Relaxed structures: Im-3m Ta(100) on Fm-3m SrO(100)

5 cells of Ta(100) on 4 of SrO(100), with [012] along [011]; the film is strained by −1.1% and −1.1% in the plane and +1.8% along its normal. The learned potential PET-MAD placed the film on the substrate, for up to three pairs of terminations. DFT then relaxed up to 6 Å on each side of the interface, with the rest of the substrate held and the rest of the film rigid, and the same atoms of each slab alone.

The interface (O28Sr28Ta35), relaxed in r2SCAN+rVV10:
91
Lattice="7.2816 0 0 0 7.2816 0 0 0 40.96" pbc="T T F"
Sr 0 0 6.665
Sr 3.64 0 6.665
O 1.819 1.816 6.736
O 5.46 1.816 6.736
Sr 0 3.641 6.665
Sr 3.64 3.641 6.665
O 1.819 5.457 6.736
O 5.46 5.457 6.736
O 3.639 0.001 9.216
O 7.28 0.001 9.216
Sr 1.821 1.822 9.215
Sr 5.462 1.822 9.215
O 3.639 3.642 9.216
O 7.28 3.642 9.216
Sr 1.821 5.463 9.215
Sr 5.462 5.463 9.215
Sr 0 0 11.797
Sr 3.641 0 11.797
O 1.82 1.82 11.797
O 5.461 1.82 11.797
Sr 0 3.641 11.797
Sr 3.641 3.641 11.797
O 1.82 5.461 11.797
O 5.461 5.461 11.797
O 0 0 14.371
O 3.641 0 14.371
Sr 1.82 1.82 14.371
Sr 5.461 1.82 14.371
O 0 3.641 14.371
O 3.641 3.641 14.371
Sr 1.82 5.461 14.371
Sr 5.461 5.461 14.371
Sr 0 0 16.945
Sr 3.641 0 16.945
O 1.82 1.82 16.945
O 5.461 1.82 16.945
Sr 0 3.641 16.945
Sr 3.641 3.641 16.945
O 1.82 5.461 16.945
O 5.461 5.461 16.945
Sr 1.814 1.817 19.507
Sr 5.461 1.827 19.507
O 0.002 3.64 19.531
O 3.643 3.64 19.519
Sr 1.825 5.452 19.507
Sr 5.471 5.463 19.507
O 0.002 7.281 19.52
O 3.643 7.281 19.456
Sr 3.645 7.28 21.942
O 1.774 1.699 22.133
O 5.345 1.87 22.133
Sr 0.003 3.64 22.083
Sr 3.644 3.639 22.089
O 1.944 5.409 22.133
O 5.516 5.579 22.133
Sr 0.003 7.28 22.092
Ta 1.787 1.199 24.266
Ta 4.843 1.86 24.268
Ta 2.45 5.418 24.268
Ta 5.504 6.078 24.267
Ta 0.007 3.637 25.024
Ta 6.669 1.278 26.039
Ta 2.366 3.022 26.04
Ta 4.929 4.255 26.041
Ta 0.624 5.998 26.038
Ta 3.647 7.279 25.962
Ta 1.511 0.752 27.726
Ta 4.402 2.134 27.726
Ta 2.893 5.143 27.726
Ta 5.784 6.524 27.726
Ta 0.007 3.638 27.84
Ta 6.56 1.453 29.413
Ta 2.191 2.909 29.413
Ta 5.104 4.366 29.413
Ta 0.735 5.822 29.413
Ta 3.647 7.279 29.413
Ta 1.461 0.725 31.114
Ta 4.374 2.181 31.114
Ta 0.005 3.637 31.114
Ta 2.918 5.093 31.114
Ta 5.83 6.55 31.114
Ta 6.556 1.453 32.796
Ta 2.187 2.909 32.796
Ta 5.099 4.366 32.796
Ta 0.731 5.822 32.796
Ta 3.643 7.278 32.796
Ta 1.457 0.726 34.271
Ta 4.369 2.182 34.271
Ta 0 3.638 34.271
Ta 2.913 5.095 34.271
Ta 5.826 6.551 34.271

The strained slab of Im-3m Ta(100) alone (Ta35), relaxed in r2SCAN+rVV10:
35
Lattice="7.2816 0 0 0 7.2816 0 0 0 23.04" pbc="T T F"
Ta 1.47 0.722 6.668
Ta 4.383 2.178 6.668
Ta 0.014 3.634 6.669
Ta 2.927 5.091 6.668
Ta 5.839 6.547 6.668
Ta 6.568 1.45 8.121
Ta 2.199 2.906 8.121
Ta 5.112 4.362 8.121
Ta 0.743 5.819 8.121
Ta 3.656 7.275 8.121
Ta 1.472 0.721 9.774
Ta 4.385 2.178 9.774
Ta 0.016 3.634 9.774
Ta 2.928 5.09 9.774
Ta 5.841 6.547 9.774
Ta 6.569 1.449 11.517
Ta 2.2 2.906 11.517
Ta 5.113 4.362 11.517
Ta 0.744 5.818 11.517
Ta 3.657 7.275 11.517
Ta 1.471 0.721 13.218
Ta 4.383 2.177 13.218
Ta 0.015 3.633 13.218
Ta 2.927 5.09 13.218
Ta 5.84 6.546 13.218
Ta 6.565 1.449 14.9
Ta 2.196 2.905 14.9
Ta 5.109 4.362 14.9
Ta 0.74 5.818 14.9
Ta 3.653 7.274 14.9
Ta 1.466 0.722 16.375
Ta 4.379 2.178 16.375
Ta 0.01 3.634 16.375
Ta 2.923 5.091 16.375
Ta 5.835 6.547 16.375
